Relaxed structures from a DFT study of these cases:
- an O vacancy with added N near the interface of amorphous HfO2 on amorphous In2O3
- an O vacancy near the interface of amorphous HfO2 on amorphous In2O3

They can include metastable forms and reference structures, such as a clean host or a free molecule. Learned potentials proposed many of the starting structures, and made any amorphous part.

A periodic cell (Hf40In52NO157, charge +3), relaxed in r2SCAN:
250
Lattice="11 0 0 0 11 0 0 0 26.2338" pbc="T T T"
O 10.897 9.496 0.008
Hf 7.701 8.198 0.198
O 5.902 9.488 0.175
Hf 5.634 5.455 0.361
O 9.517 7.166 0.417
In 9.773 0.223 0.501
In 1.883 5.649 0.454
O 1.126 0.787 0.624
O 10.764 4.639 0.551
O 3.953 6.468 0.592
O 7.669 0.947 0.659
O 2.57 3.68 1.021
O 2.76 9.546 1.243
In 5.747 0.323 1.392
In 4.47 8.323 1.519
O 3.786 1.294 1.626
In 0.675 2.88 1.571
O 8.655 9.506 1.572
O 6.557 7.218 1.69
O 9.862 1.859 1.821
In 10.745 8.514 1.929
In 7.924 2.868 2.009
O 5.574 4.57 2.151
O 1.109 6.844 2.179
In 10.022 5.68 2.359
In 2.18 0.14 2.535
O 6.161 1.923 2.706
In 4.219 3.028 2.752
O 5.544 9.819 2.956
O 0.45 4.399 3.141
O 8.219 4.782 3.087
O 0.277 10.12 3.204
In 7.547 9.078 3.271
O 1.201 1.815 3.425
O 4.247 7.261 3.43
O 9.582 7.518 3.446
In 6.243 6.064 3.519
In 10.151 0.989 3.792
In 2.262 6.319 3.862
O 8.432 2.135 3.994
O 3.286 4.374 4.129
O 2.851 10.515 4.504
In 6.501 1.016 4.649
O 7.006 7.666 4.642
O 8.142 10.576 4.626
O 4.455 1.945 4.667
In 1.337 3.496 4.785
In 4.363 8.9 4.833
In 8.358 3.851 5.142
O 2.308 7.986 5.242
In 1.028 9.69 5.281
O 6.18 5.088 5.398
In 8.97 7.496 5.509
O 10.698 0.387 5.684
O 1.292 5.553 5.703
O 10.441 3.192 5.848
In 4.677 3.664 5.796
O 5.301 10.548 5.958
O 6.869 2.586 6.06
O 8.943 5.561 6.128
In 3.467 0.766 6.201
O 10.477 8.752 6.409
O 2.107 2.477 6.468
In 8.964 10.441 6.613
O 4.644 7.846 6.72
In 2.61 6.76 6.998
In 10.715 4.914 7.069
O 7.874 8.621 7.121
O 3.977 5.096 7.238
In 5.862 6.099 7.235
In 0.234 1.702 7.306
O 1.923 10.66 7.359
O 4.505 2.273 7.576
In 5.883 9.436 7.785
O 7.486 0.214 7.98
In 6.594 2.119 8.031
O 10.184 0.107 8.316
In 2.963 3.525 8.445
O 1.377 4.873 8.399
O 9.931 3.182 8.541
In 0.44 9.365 8.477
O 6.855 4.373 8.571
O 9.781 6.227 8.596
O 1.574 7.64 8.559
O 6.241 7.299 8.851
In 8.316 7.699 8.976
O 4.525 10.541 8.958
O 1.528 1.995 9.113
In 2.658 0.263 9.435
In 8.742 4.628 9.561
In 0.65 6.186 9.801
O 9.788 8.913 9.783
In 8.666 10.797 9.876
O 6.563 1.942 10.122
O 6.803 9.575 10.053
O 3.869 4.044 10.251
In 0.018 2.812 10.36
O 1.308 10.019 10.41
In 5.879 3.944 10.463
In 5.518 0.183 10.733
O 10.405 4.824 10.866
In 5.835 7.758 10.937
O 8.079 7.05 11.031
O 3.701 7.344 11.034
O 9.614 1.332 11.076
O 3.586 0.742 11.296
O 7.854 3.995 11.423
O 5.83 5.731 11.614
O 0.67 7.207 11.606
In 2.211 8.636 11.629
O 1.794 4.705 11.931
In 9.733 8.162 11.875
N 1.529 3.289 11.95
In 3.778 5.441 11.986
O 8.73 10.018 12.075
In 7.881 2.124 12.334
O 6.495 0.604 12.51
O 0.234 3.138 12.625
In 7.697 5.707 12.709
In 10.397 0.13 12.758
In 3.227 2.097 12.799
O 5.767 8.509 12.93
O 4.58 3.657 13.017
In 0.196 5.544 13.066
O 9.475 6.639 13.396
O 3.076 9.035 13.441
O 10.975 9.201 13.406
In 7.169 9.907 13.55
O 1.127 0.969 13.652
O 9.34 1.66 13.894
O 7.15 3.264 14.07
O 3.96 6.048 14.124
O 3.868 1.061 14.509
O 6.768 5.847 14.533
O 1.181 4.252 14.58
Hf 4.441 8.047 14.591
In 2.34 10.578 14.583
Hf 0.146 2.599 14.682
Hf 5.397 4.239 14.798
O 0.884 6.777 14.775
O 8.628 9.082 14.925
O 7.007 0.365 15.223
Hf 10.543 8.244 15.221
Hf 7.991 2.225 15.607
O 9.675 3.63 15.642
Hf 2.4 5.58 15.567
O 6.108 8.399 15.559
O 3.543 3.847 15.845
O 1.161 9.421 15.813
O 3.855 9.818 16.004
Hf 4.97 0.64 16.191
O 5.908 2.64 16.251
O 9.251 6.561 16.271
Hf 7.18 6.91 16.346
O 3.305 7.286 16.269
O 1.075 1.924 16.391
O 9.356 0.855 16.475
Hf 8.146 10.134 16.626
O 5.703 5.411 16.667
O 10.074 9.378 17.083
Hf 9.381 4.801 17.28
Hf 2.394 8.737 17.316
O 1.771 4.994 17.385
O 8.033 3.261 17.457
O 6.284 10.805 17.523
Hf 0.065 0.668 17.643
O 3.644 1.118 17.625
Hf 2.614 3.066 17.604
O 7.587 8.438 17.669
Hf 6.243 4.051 17.976
O 0.854 7.503 18.034
O 7.656 5.671 18.221
O 1.345 10.279 18.344
O 4.387 3.459 18.506
O 10.632 4.505 18.757
O 8.537 10.404 18.848
O 1.486 1.728 18.926
Hf 10.264 8.655 19.002
O 10.058 1.63 19.087
O 3.36 9.072 19.106
Hf 6.598 9.715 19.153
Hf 1.292 5.855 19.303
Hf 2.973 0.19 19.453
O 5.872 7.896 19.467
O 2.144 3.909 19.631
O 3.23 6.226 19.628
O 9.097 7.299 19.871
O 4.997 10.783 19.957
Hf 0.245 3.009 20.146
O 6.137 4.514 20.053
Hf 7.181 6.449 20.183
O 10.508 10.023 20.435
Hf 8.926 0.634 20.495
Hf 4.094 3.758 20.5
Hf 4.064 7.695 20.52
O 7.221 1.862 20.645
O 0.526 7.581 20.551
O 3.687 1.776 20.787
O 7.223 10.293 21.084
O 0.313 5.003 21.157
O 1.998 10.775 21.247
O 8.455 5.192 21.285
O 9.595 2.546 21.378
O 5.504 6.645 21.514
Hf 5.638 0.847 21.565
Hf 9.922 6.603 21.828
Hf 0.905 9.171 21.834
Hf 7.468 3.559 21.856
O 1.114 2.543 21.987
O 3.205 4.747 22.012
O 7.839 7.62 22.004
O 2.813 8.12 22.054
O 5.384 2.928 22.168
O 9.28 0.196 22.446
O 10.046 8.556 22.683
Hf 2.485 1.118 22.847
O 4.269 10.994 22.753
Hf 8.073 9.58 22.897
Hf 1.343 4.502 23.001
O 0.704 6.537 23.167
Hf 10.259 1.837 23.285
O 6.483 4.825 23.252
Hf 6.472 6.85 23.37
O 6.789 0.4 23.538
O 8.263 2.953 23.586
Hf 4.462 4.414 23.63
O 6.188 8.889 23.615
O 0.796 0.609 23.745
O 3.002 2.853 23.849
O 9.284 6.29 23.915
O 4.553 6.466 23.948
O 1.188 9.053 23.897
Hf 2.659 7.354 24.016
O 10.849 3.679 24.069
O 2.489 5.264 24.539
Hf 5.031 10.339 24.544
Hf 10.506 7.866 24.717
O 8.637 9.014 24.816
O 3.106 0.429 24.889
O 9.334 1.221 25
O 3.561 8.928 24.955
Hf 7.367 1.815 25.071
In 9.314 4.639 25.2
O 6.883 6.602 25.423
O 5.426 1.165 25.593
O 4.916 3.914 25.552
O 1.306 7.372 25.655
Hf 1.846 10.061 25.675
In 3.472 2.249 25.912
O 7.716 3.699 26.23

A periodic cell (Hf40In52NO157, charge +1), relaxed in r2SCAN:
250
Lattice="11 0 0 0 11 0 0 0 26.2338" pbc="T T T"
O 10.909 9.532 0.002
Hf 7.727 8.241 0.128
O 9.54 7.179 0.206
O 5.905 9.527 0.192
Hf 5.614 5.487 0.297
O 0.037 4.654 0.416
In 1.868 5.768 0.481
In 9.867 0.287 0.6
O 1.098 0.844 0.6
O 3.966 6.515 0.57
O 7.743 0.954 0.736
O 2.732 3.737 1.016
O 2.85 9.649 1.152
In 5.744 0.382 1.363
In 0.783 2.971 1.425
In 4.457 8.355 1.478
O 3.78 1.298 1.586
O 8.695 9.392 1.597
O 6.572 7.32 1.715
O 9.937 2.053 1.865
In 10.694 8.333 1.871
In 7.927 2.859 2.016
O 5.6 4.619 2.088
O 1.434 7.179 2.099
In 2.148 0.147 2.467
O 6.103 2.012 2.677
In 4.201 3.067 2.7
O 0.927 4.699 3.007
O 5.586 10.033 3.053
O 0.223 10.149 3.067
O 8.166 4.661 3.23
In 7.466 9.042 3.212
O 1.353 1.948 3.314
O 4.291 7.367 3.438
In 6.296 6.005 3.478
In 10.102 5.373 3.674
O 9.805 7.461 3.672
In 2.349 6.358 3.759
In 10.308 1.423 3.891
O 8.297 1.908 4.011
O 3.483 4.48 4.176
In 6.365 0.828 4.538
O 2.694 10.498 4.495
O 4.316 1.948 4.621
O 6.958 7.613 4.598
In 1.577 3.547 4.709
O 7.958 10.309 4.792
In 4.234 8.938 4.867
O 10.382 3.423 4.972
In 0.82 9.564 5.031
In 8.137 3.642 5.271
O 2.241 7.966 5.257
O 6.289 5.033 5.429
O 1.246 5.532 5.636
In 8.793 7.583 5.63
O 10.788 0.462 5.668
In 4.794 3.609 5.833
O 9.136 5.545 5.765
O 5.136 10.532 5.965
In 3.341 0.785 6.145
O 6.706 2.305 6.058
O 10.32 8.836 6.431
O 1.963 2.515 6.482
In 9.043 10.604 6.528
In 10.703 4.793 6.939
O 4.54 7.938 6.856
In 2.53 6.684 6.985
In 5.877 6.305 7.098
O 4.001 5.137 7.204
O 7.458 7.888 7.293
In 0.432 1.527 7.534
O 4.368 2.291 7.491
O 1.946 10.791 7.529
O 9.888 2.993 7.76
In 5.832 9.459 7.8
O 7.47 10.85 7.818
In 6.345 1.702 8.076
O 10.203 0.039 8.339
O 6.868 3.802 8.312
O 1.315 4.764 8.314
In 2.967 3.544 8.456
O 1.34 7.454 8.467
In 0.39 9.261 8.545
O 9.636 5.794 8.688
O 4.788 0.044 8.831
O 6.169 6.441 9.169
In 8.175 7.306 9.194
In 8.746 3.86 9.274
O 1.621 2.031 9.368
In 2.783 0.222 9.495
O 9.577 8.826 9.698
In 0.592 5.928 9.835
In 8.791 10.87 9.914
O 7.262 1.329 10.007
In 5.862 4.55 10.047
O 6.368 9.169 9.971
O 3.958 3.901 10.238
O 1.449 9.861 10.311
In 5.696 0.034 10.806
O 10.148 4.29 10.846
O 7.549 3.898 11.021
O 9.906 1.352 11.14
In 0.582 2.745 11.073
O 3.533 7.256 11.22
In 5.687 7.611 11.235
O 3.731 0.573 11.331
O 7.976 7.046 11.278
O 1.604 4.694 11.473
O 0.427 7.151 11.465
In 1.999 8.559 11.842
O 5.721 5.634 11.921
In 9.632 8.243 11.867
In 3.585 5.261 11.983
O 8.708 10.126 12.047
In 8.015 2.236 12.176
N 9.763 4.149 12.363
O 6.491 0.772 12.555
In 7.914 5.429 12.738
O 1.191 1.776 12.83
In 3.39 1.895 12.83
In 10.438 0.19 12.954
In 0.225 5.55 13.039
O 5.72 8.703 13.059
O 4.294 3.642 13.183
O 0.192 9.271 13.163
O 9.561 6.962 13.544
O 3.058 9.099 13.526
In 7.187 10.061 13.582
O 9.283 1.714 13.88
O 7.111 3.429 13.9
O 4.038 6.108 14.182
O 1.369 4.166 14.317
O 3.673 0.975 14.618
O 6.978 5.92 14.575
O 0.961 6.704 14.607
Hf 0.181 2.639 14.675
Hf 5.396 4.41 14.735
Hf 4.435 8.149 14.708
In 2.156 10.479 14.776
O 8.742 9.32 14.895
O 0.434 0.577 15.046
Hf 10.463 8.084 15.072
O 6.949 0.476 15.226
Hf 7.955 2.361 15.485
O 9.682 3.788 15.495
Hf 2.426 5.588 15.527
O 6.151 8.449 15.692
O 1.147 8.946 15.769
O 3.563 3.936 15.915
O 3.83 9.815 16.07
Hf 4.926 0.693 16.202
O 5.908 2.757 16.157
O 9.382 6.675 16.303
Hf 7.229 6.952 16.345
O 3.328 7.272 16.319
O 9.175 1.084 16.548
O 0.905 2.484 16.574
O 5.701 5.517 16.626
Hf 8.165 10.309 16.628
O 10.159 9.798 17.13
Hf 9.443 4.832 17.223
O 8.037 3.383 17.349
Hf 0.08 0.776 17.427
O 1.691 5.145 17.354
Hf 2.311 8.647 17.378
O 6.208 10.73 17.468
O 3.708 1.298 17.63
Hf 2.58 3.208 17.632
O 7.917 8.495 17.713
Hf 6.24 4.137 17.91
O 1.643 10.541 17.856
O 0.686 7.602 18.139
O 7.682 5.736 18.163
O 4.401 3.601 18.51
O 10.594 4.523 18.776
Hf 9.988 8.689 18.834
O 8.392 10.555 18.845
O 1.504 1.76 18.945
O 10.094 1.62 19.052
Hf 6.551 9.751 19.144
O 3.206 9.114 19.215
O 5.857 7.897 19.349
Hf 2.945 0.252 19.372
Hf 1.205 5.909 19.354
O 2.128 3.98 19.62
O 3.159 6.316 19.569
O 9.082 7.245 19.887
O 4.973 10.828 19.898
O 6.174 4.554 20.018
Hf 0.246 3.009 20.12
Hf 7.177 6.467 20.157
O 10.502 9.984 20.249
Hf 8.925 0.708 20.443
Hf 4.104 3.791 20.487
Hf 4.048 7.718 20.494
O 7.204 1.89 20.604
O 0.519 7.511 20.639
O 3.695 1.82 20.748
O 7.159 10.326 21.084
O 0.295 5.003 21.177
O 1.949 10.842 21.201
O 9.581 2.59 21.338
O 8.427 5.225 21.3
Hf 5.612 0.883 21.518
O 5.516 6.694 21.491
Hf 0.874 9.185 21.721
Hf 7.461 3.575 21.829
Hf 9.905 6.617 21.826
O 1.095 2.56 21.992
O 3.196 4.797 21.983
O 7.819 7.691 21.961
O 2.812 8.131 22.022
O 5.374 2.969 22.127
O 9.33 0.211 22.376
O 10.041 8.609 22.627
O 4.271 0.021 22.727
Hf 2.458 1.134 22.833
Hf 8.063 9.634 22.863
Hf 1.317 4.524 23.014
O 6.488 4.835 23.237
O 0.653 6.539 23.226
Hf 10.235 1.88 23.282
Hf 6.533 6.854 23.345
O 6.804 0.392 23.543
O 8.209 2.838 23.507
Hf 4.456 4.456 23.594
O 6.208 8.883 23.651
O 0.801 0.688 23.806
O 3.003 2.882 23.825
O 1.203 9.123 23.797
O 9.193 6.372 23.87
O 4.594 6.491 23.947
O 10.748 3.756 24.008
Hf 2.676 7.385 23.971
O 2.51 5.305 24.516
Hf 5.06 10.371 24.515
Hf 10.515 7.951 24.653
O 8.648 9.116 24.783
O 3.136 0.457 24.876
O 3.583 8.958 24.889
O 9.375 1.215 25.028
Hf 7.443 1.839 25.088
In 9.423 4.878 25.362
O 6.896 6.623 25.431
O 4.972 3.927 25.499
O 5.488 1.196 25.587
O 1.355 7.503 25.6
Hf 1.846 10.065 25.605
In 3.533 2.277 25.876
O 7.832 3.71 26.209

A periodic cell (Hf40In52NO157, charge +4, net moment 1 μB), relaxed in r2SCAN:
250
Lattice="11 0 0 0 11 0 0 0 26.2338" pbc="T T T"
O 7.662 3.742 0.007
O 10.927 9.581 0.085
Hf 7.652 8.236 0.178
O 5.889 9.504 0.187
Hf 5.614 5.366 0.295
In 9.549 0.125 0.405
O 9.524 7.228 0.424
O 1.395 0.916 0.544
O 10.734 4.638 0.54
In 1.881 5.639 0.477
O 7.587 0.981 0.6
O 3.969 6.432 0.628
O 2.544 3.688 1.062
O 2.804 9.534 1.315
In 5.728 0.326 1.396
In 4.512 8.291 1.509
In 0.644 2.853 1.552
O 8.623 9.512 1.583
O 3.837 1.307 1.673
O 9.886 1.712 1.74
O 6.622 7.309 1.764
In 10.736 8.499 1.933
In 7.981 2.846 2.002
O 5.588 4.545 2.104
O 1.073 6.774 2.248
In 10.029 5.655 2.351
In 2.242 0.164 2.551
O 6.222 1.921 2.713
In 4.22 3.055 2.759
O 5.563 9.816 2.975
O 8.243 4.754 3.083
O 0.251 4.23 3.176
O 0.349 10.068 3.205
In 7.529 8.98 3.271
O 1.235 1.801 3.422
In 6.376 5.975 3.422
O 4.284 7.264 3.443
O 9.531 7.511 3.431
In 10.225 0.934 3.737
In 2.347 6.336 3.872
O 8.547 2.119 3.984
O 3.276 4.395 4.124
O 2.882 10.533 4.523
In 6.585 0.999 4.596
O 4.481 2.003 4.649
O 8.228 10.496 4.568
O 6.996 7.557 4.688
In 1.336 3.507 4.784
In 4.379 8.951 4.767
In 8.437 3.767 5.241
O 6.385 4.995 5.295
O 2.378 7.982 5.297
In 1.089 9.654 5.262
In 9.055 7.394 5.479
O 10.865 0.391 5.651
O 1.268 5.569 5.66
In 4.881 3.661 5.818
O 5.362 10.608 5.826
O 10.489 3.148 5.992
O 6.938 2.445 6.084
In 3.526 0.823 6.162
O 9.034 5.51 6.24
O 10.48 8.729 6.421
O 2.162 2.529 6.505
In 9.16 10.431 6.47
In 6.126 6.469 6.766
O 4.719 8.017 6.753
In 2.671 6.677 6.998
O 4.215 5.194 7.146
O 7.746 8.083 7.115
In 10.816 4.877 7.172
In 0.413 1.688 7.401
O 2.055 10.744 7.436
O 4.602 2.318 7.523
In 6.007 9.556 7.58
O 7.651 10.965 7.738
In 6.59 1.782 8.076
O 10.322 0.107 8.254
In 3.072 3.542 8.348
O 1.643 5.051 8.284
O 7.34 3.715 8.527
In 0.536 9.385 8.535
O 1.726 7.712 8.575
O 10.476 3.202 8.766
O 4.896 10.935 8.775
O 9.963 5.999 8.922
O 6.387 6.342 8.863
In 8.382 7.479 8.999
O 1.85 2.025 9.314
In 2.933 0.244 9.43
O 6.711 9.074 9.569
In 8.969 4.278 9.739
In 0.933 6.221 9.847
O 9.738 8.928 9.764
In 8.875 10.88 9.769
In 5.971 4.5 9.866
O 7.251 1.18 10.097
O 4.096 3.833 10.152
O 1.438 10.067 10.36
In 5.771 7.501 10.576
In 0.475 2.881 10.658
In 5.837 10.673 10.732
O 8.001 6.918 11.017
O 9.896 1.264 11.126
O 3.881 0.18 11.32
O 7.488 3.895 11.272
O 1.609 4.817 11.328
O 3.681 7.3 11.325
O 10.082 4.227 11.578
O 0.479 7.329 11.563
O 5.635 5.738 11.707
In 2.132 8.677 11.665
In 3.596 5.013 11.879
In 9.476 8.174 11.913
In 7.974 2.057 12.039
O 8.47 10.09 12.1
O 5.791 8.906 12.207
O 6.33 0.825 12.581
O 0.947 2.273 12.672
In 7.66 5.461 12.71
In 4.295 1.534 12.784
In 10.22 0.107 12.867
In 0.142 5.59 12.911
N 1.869 1.417 13.068
O 4.45 3.499 13.141
O 9.321 6.593 13.376
Hf 4.747 7.615 13.472
O 3.08 8.791 13.485
O 10.702 9.205 13.465
In 6.933 10.049 13.675
O 9.293 1.819 13.818
O 1.2 0.599 13.966
O 3.708 5.874 13.969
O 7.169 3.698 14.126
O 6.33 6.286 14.171
O 1.079 4.284 14.304
O 4.152 0.644 14.62
O 0.695 6.78 14.742
Hf 0.065 2.716 14.758
Hf 5.218 4.406 14.815
O 5.71 8.664 14.887
In 2.674 10.205 14.874
O 8.338 9.004 15.029
O 7.051 0.517 15.267
Hf 10.417 8.233 15.276
Hf 7.913 2.427 15.533
Hf 2.246 5.728 15.556
O 9.658 3.777 15.652
O 3.452 4.024 15.893
Hf 7.038 7.337 15.928
O 1.126 9.295 15.866
O 5.816 2.795 16.188
O 9.017 6.692 16.212
O 9.418 1.002 16.39
O 1.047 2.119 16.39
O 3.158 7.244 16.408
Hf 4.973 0.795 16.467
O 5.904 5.594 16.506
Hf 8.167 10.331 16.691
O 3.692 10.114 16.767
O 9.934 9.333 17.074
Hf 9.257 4.978 17.315
O 1.514 5.072 17.336
O 7.957 3.387 17.394
O 7.037 8.682 17.383
Hf 2.349 8.675 17.468
Hf 2.534 3.274 17.649
O 6.454 0.197 17.664
Hf 0.059 0.83 17.653
O 3.645 1.489 17.76
Hf 6.215 4.267 17.962
O 0.685 7.541 18.138
O 7.648 5.718 18.389
O 1.174 10.329 18.374
O 4.305 3.867 18.48
O 10.479 4.601 18.816
O 1.394 1.832 18.92
O 8.521 10.314 18.87
O 9.951 1.689 19.072
Hf 10.262 8.813 19.099
Hf 6.486 9.795 19.15
O 3.194 9.099 19.303
Hf 2.897 0.244 19.383
Hf 1.155 5.942 19.368
O 2.049 4.011 19.634
O 5.804 7.99 19.563
O 3.098 6.322 19.68
O 9.013 7.473 19.875
O 4.924 10.894 19.856
Hf 0.141 3.094 20.143
O 6.095 4.573 20.101
Hf 7.14 6.541 20.238
Hf 8.842 0.675 20.499
Hf 4.034 3.873 20.497
O 7.158 1.931 20.639
Hf 3.975 7.739 20.622
O 10.448 10.188 20.56
O 3.634 1.869 20.746
O 0.445 7.731 20.675
O 7.124 10.342 21.068
O 0.238 5.106 21.19
O 2.02 10.841 21.166
O 9.527 2.599 21.372
O 8.402 5.293 21.356
Hf 5.557 0.93 21.502
O 5.452 6.67 21.578
Hf 7.395 3.635 21.846
Hf 9.868 6.73 21.884
O 1.06 2.644 21.961
O 3.14 4.808 22.033
Hf 0.849 9.374 21.968
O 7.798 7.698 22.053
O 5.308 2.977 22.176
O 2.753 8.192 22.161
O 9.093 0.3 22.458
O 4.243 0.007 22.682
Hf 2.45 1.171 22.754
O 9.993 8.662 22.775
Hf 7.999 9.638 22.939
Hf 1.269 4.549 23.018
Hf 10.193 1.866 23.239
O 0.672 0.468 23.336
O 6.421 4.831 23.314
O 0.613 6.569 23.27
Hf 6.437 6.85 23.402
O 6.71 0.428 23.554
O 8.19 2.988 23.568
Hf 4.383 4.412 23.651
O 6.167 8.896 23.688
O 2.899 2.866 23.865
O 9.195 6.37 23.963
O 4.522 6.46 24.022
O 1.166 9.063 24.006
O 10.786 3.687 24.069
Hf 2.624 7.374 24.076
Hf 4.966 10.378 24.503
O 2.435 5.28 24.564
O 2.989 0.384 24.738
Hf 10.487 7.901 24.778
O 8.642 9.166 24.89
O 9.28 1.288 24.977
Hf 7.269 1.861 25.029
O 3.569 8.918 25.03
In 9.267 4.662 25.191
O 4.848 3.845 25.546
O 6.853 6.614 25.47
O 5.313 1.152 25.582
O 1.298 7.407 25.749
Hf 1.886 10.032 25.768
In 3.296 2.156 25.937

A periodic cell (Hf40In52NO157, charge +2, net moment 1 μB), relaxed in r2SCAN:
250
Lattice="11 0 0 0 11 0 0 0 26.2338" pbc="T T T"
O 10.91 9.536 0.003
Hf 7.734 8.248 0.132
O 9.545 7.182 0.204
O 5.902 9.524 0.204
Hf 5.666 5.45 0.302
O 0.05 4.656 0.413
In 1.885 5.765 0.458
In 9.864 0.292 0.593
O 1.101 0.843 0.604
O 4.002 6.476 0.556
O 7.742 0.966 0.731
O 2.739 3.736 1.021
O 2.856 9.643 1.153
In 5.749 0.378 1.371
In 0.787 2.975 1.428
In 4.453 8.327 1.432
O 3.785 1.294 1.589
O 8.705 9.398 1.603
O 6.607 7.319 1.728
O 9.941 2.057 1.864
In 10.701 8.328 1.87
In 7.932 2.86 2.02
O 5.623 4.607 2.102
O 1.442 7.167 2.081
In 2.153 0.145 2.463
O 6.112 2.012 2.681
In 4.209 3.063 2.701
O 0.923 4.692 3.022
O 0.23 10.143 3.072
O 5.619 10.058 3.088
In 7.476 9.021 3.215
O 1.355 1.945 3.32
O 8.183 4.651 3.255
O 4.306 7.363 3.407
In 6.307 6 3.483
In 10.113 5.373 3.708
In 2.365 6.346 3.732
O 9.81 7.458 3.685
In 10.318 1.406 3.882
O 8.309 1.884 4.012
O 3.492 4.476 4.179
In 6.382 0.809 4.53
O 2.709 10.487 4.482
O 4.326 1.938 4.617
O 6.955 7.601 4.618
In 1.584 3.544 4.713
In 4.257 8.937 4.83
O 7.971 10.271 4.815
O 10.382 3.409 5.017
In 0.835 9.553 5.028
O 2.259 7.953 5.223
In 8.145 3.621 5.271
O 6.307 5.008 5.436
O 1.244 5.522 5.648
In 8.801 7.583 5.636
O 10.795 0.451 5.664
In 4.814 3.585 5.831
O 9.138 5.542 5.819
O 5.149 10.516 5.966
In 3.351 0.771 6.122
O 6.724 2.273 6.071
O 10.337 8.826 6.445
O 1.978 2.509 6.48
In 9.052 10.601 6.531
O 4.552 7.913 6.829
In 2.563 6.679 6.94
In 10.712 4.769 6.963
In 5.893 6.294 7.082
O 4.017 5.116 7.204
O 7.474 7.869 7.312
In 0.445 1.506 7.507
O 4.378 2.261 7.488
O 1.951 10.761 7.487
O 9.925 2.977 7.837
In 5.849 9.433 7.766
O 7.495 10.832 7.857
In 6.335 1.643 8.091
O 10.216 0.029 8.334
O 1.321 4.733 8.333
In 2.984 3.528 8.427
O 6.877 3.71 8.354
O 1.376 7.455 8.426
In 0.378 9.239 8.516
O 4.807 0.009 8.819
O 9.665 5.748 8.814
O 6.196 6.363 9.158
In 8.175 7.284 9.219
O 1.662 1.993 9.325
In 8.739 3.822 9.306
In 2.795 0.173 9.439
O 9.573 8.817 9.719
In 0.689 5.982 9.811
O 6.332 9.085 9.929
In 8.818 10.868 9.916
In 5.851 4.487 10.045
O 7.221 1.246 10.096
O 3.939 3.857 10.248
O 1.447 9.836 10.268
In 5.656 10.9 10.813
In 0.678 2.669 11.025
O 10.087 4.132 11.009
O 9.944 1.339 11.117
O 7.537 3.831 11.063
O 3.481 7.213 11.214
In 5.637 7.563 11.197
O 3.689 0.486 11.308
O 7.944 7.052 11.305
O 1.567 4.688 11.434
O 0.422 7.162 11.454
In 1.988 8.589 11.834
O 5.697 5.599 11.901
In 9.605 8.253 11.886
In 3.565 5.22 11.986
O 8.647 10.151 12.077
In 7.789 2.101 12.179
N 9.751 4.42 12.297
O 6.297 0.679 12.616
In 7.8 5.437 12.742
O 1.23 1.822 12.832
In 3.467 1.834 12.802
In 10.405 0.215 12.957
O 5.67 8.67 13.004
In 0.326 5.631 13.054
O 0.159 9.279 13.137
O 4.28 3.623 13.187
O 9.585 6.936 13.546
O 3.035 9.117 13.521
In 7.131 9.99 13.632
O 9.283 1.85 13.777
O 7.072 3.421 13.871
O 4.027 6.103 14.178
O 1.364 4.205 14.313
O 3.661 0.993 14.634
O 6.962 5.904 14.598
O 0.993 6.752 14.641
Hf 0.205 2.653 14.686
Hf 4.407 8.155 14.694
Hf 5.362 4.405 14.759
In 2.146 10.507 14.78
O 8.75 9.329 14.901
O 0.398 0.582 14.977
Hf 10.459 8.102 15.081
O 6.98 0.507 15.214
Hf 7.968 2.398 15.474
O 9.702 3.806 15.503
Hf 2.431 5.601 15.557
O 6.164 8.475 15.608
O 1.132 8.986 15.773
O 3.563 3.944 15.92
O 3.828 9.823 16.061
Hf 4.93 0.715 16.207
O 5.912 2.774 16.154
O 9.367 6.7 16.3
O 3.332 7.288 16.32
Hf 7.219 6.982 16.356
O 9.204 1.121 16.502
O 0.943 2.455 16.555
O 5.687 5.543 16.642
Hf 8.178 10.345 16.633
Hf 9.438 4.859 17.227
O 10.159 9.833 17.157
O 8.034 3.408 17.338
O 1.687 5.141 17.362
Hf 2.317 8.676 17.373
O 6.207 10.739 17.449
Hf 0.074 0.794 17.459
O 3.714 1.311 17.633
Hf 2.584 3.209 17.654
O 7.899 8.525 17.692
Hf 6.242 4.163 17.921
O 1.649 10.567 17.854
O 0.695 7.612 18.12
O 7.681 5.76 18.163
O 4.404 3.614 18.512
O 10.592 4.543 18.773
O 8.378 10.602 18.833
O 1.498 1.777 18.949
Hf 10.019 8.697 18.854
O 10.084 1.649 19.05
Hf 6.551 9.771 19.14
O 3.205 9.136 19.207
O 5.855 7.917 19.336
Hf 2.948 0.266 19.383
Hf 1.208 5.925 19.354
O 2.13 3.994 19.625
O 3.157 6.338 19.56
O 9.061 7.286 19.887
O 4.975 10.844 19.897
O 6.17 4.575 20.021
Hf 0.241 3.033 20.129
Hf 7.169 6.491 20.167
O 10.506 10.018 20.246
Hf 8.915 0.73 20.447
Hf 4.108 3.803 20.494
Hf 4.047 7.739 20.486
O 7.199 1.913 20.608
O 0.494 7.546 20.61
O 3.697 1.833 20.747
O 7.163 10.341 21.081
O 0.296 5.026 21.169
O 1.948 10.859 21.201
O 9.576 2.609 21.341
O 8.43 5.242 21.291
Hf 5.613 0.898 21.524
O 5.512 6.723 21.484
Hf 0.875 9.205 21.725
Hf 7.461 3.597 21.834
Hf 9.898 6.637 21.827
O 1.094 2.581 21.99
O 3.195 4.811 21.98
O 7.817 7.701 21.972
O 2.8 8.152 22.007
O 5.372 2.985 22.131
O 9.323 0.231 22.378
O 10.039 8.629 22.625
O 4.268 0.035 22.727
Hf 2.454 1.15 22.839
Hf 8.064 9.651 22.867
Hf 1.314 4.541 23.01
O 6.482 4.86 23.231
O 0.664 6.564 23.206
Hf 10.23 1.9 23.287
Hf 6.515 6.878 23.35
O 6.8 0.415 23.541
O 8.203 2.863 23.515
Hf 4.451 4.47 23.595
O 6.207 8.907 23.652
O 0.793 0.708 23.803
O 3.002 2.895 23.828
O 1.205 9.142 23.796
O 9.212 6.386 23.871
O 4.579 6.51 23.923
O 10.746 3.778 24.004
Hf 2.671 7.401 23.958
O 2.509 5.318 24.512
Hf 5.054 10.386 24.514
Hf 10.517 7.965 24.651
O 8.65 9.129 24.786
O 3.128 0.464 24.875
O 3.587 8.963 24.892
O 9.369 1.24 25.032
Hf 7.433 1.855 25.088
In 9.428 4.896 25.372
O 6.893 6.64 25.428
O 4.982 3.92 25.491
O 5.485 1.196 25.594
O 1.36 7.513 25.594
Hf 1.847 10.068 25.612
In 3.533 2.279 25.878
O 7.808 3.751 26.223
